Relaxed crystal structures

LiMg7B16 (P6/mmm), relaxed in r2SCAN:
{"group": "P6/mmm", "cell": {"a": 6.112, "c": 7.03}, "sites": [["Li", "1a", 0, 0, 0], ["Mg", "3f", 0.5, 0, 0], ["Mg", "1b", 0, 0, 0.5], ["Mg", "3g", 0.5, 0, 0.5], ["B", "12o", 0.1661, 0.3322, 0.2503], ["B", "4h", "1/3", "2/3", 0.2493]]}

CaMg7B16 (P6/mmm), relaxed in r2SCAN:
{"group": "P6/mmm", "cell": {"a": 6.173, "c": 7.195}, "sites": [["Ca", "1a", 0, 0, 0], ["Mg", "3f", 0.5, 0, 0], ["Mg", "1b", 0, 0, 0.5], ["Mg", "3g", 0.5, 0, 0.5], ["B", "12o", 0.1687, 0.3374, 0.2562], ["B", "4h", "1/3", "2/3", 0.2574]]}

ThMg7B16 (P6/mmm), relaxed in r2SCAN:
{"group": "P6/mmm", "cell": {"a": 6.252, "c": 7.282}, "sites": [["Th", "1a", 0, 0, 0], ["Mg", "3f", 0.5, 0, 0], ["Mg", "1b", 0, 0, 0.5], ["Mg", "3g", 0.5, 0, 0.5], ["B", "12o", 0.1712, 0.3424, 0.2586], ["B", "4h", "1/3", "2/3", 0.2618]]}

TmMg7B16 (P6/mmm), relaxed in r2SCAN:
{"group": "P6/mmm", "cell": {"a": 6.18, "c": 7.133}, "sites": [["Tm", "1a", 0, 0, 0], ["Mg", "3f", 0.5, 0, 0], ["Mg", "1b", 0, 0, 0.5], ["Mg", "3g", 0.5, 0, 0.5], ["B", "12o", 0.169, 0.338, 0.253], ["B", "4h", "1/3", "2/3", 0.2557]]}

TmMg7B16 (P6/mmm), relaxed in PBEsol:
{"group": "P6/mmm", "cell": {"a": 6.165, "c": 7.1}, "sites": [["Tm", "1a", 0, 0, 0], ["Mg", "3f", 0.5, 0, 0], ["Mg", "1b", 0, 0, 0.5], ["Mg", "3g", 0.5, 0, 0.5], ["B", "12o", 0.1687, 0.3374, 0.2527], ["B", "4h", "1/3", "2/3", 0.2557]]}

PuMg7B16 (P6/mmm), relaxed in r2SCAN:
{"group": "P6/mmm", "cell": {"a": 6.196, "c": 7.185}, "sites": [["Pu", "1a", 0, 0, 0], ["Mg", "3f", 0.5, 0, 0], ["Mg", "1b", 0, 0, 0.5], ["Mg", "3g", 0.5, 0, 0.5], ["B", "12o", 0.1698, 0.3396, 0.2533], ["B", "4h", "1/3", "2/3", 0.257]]}
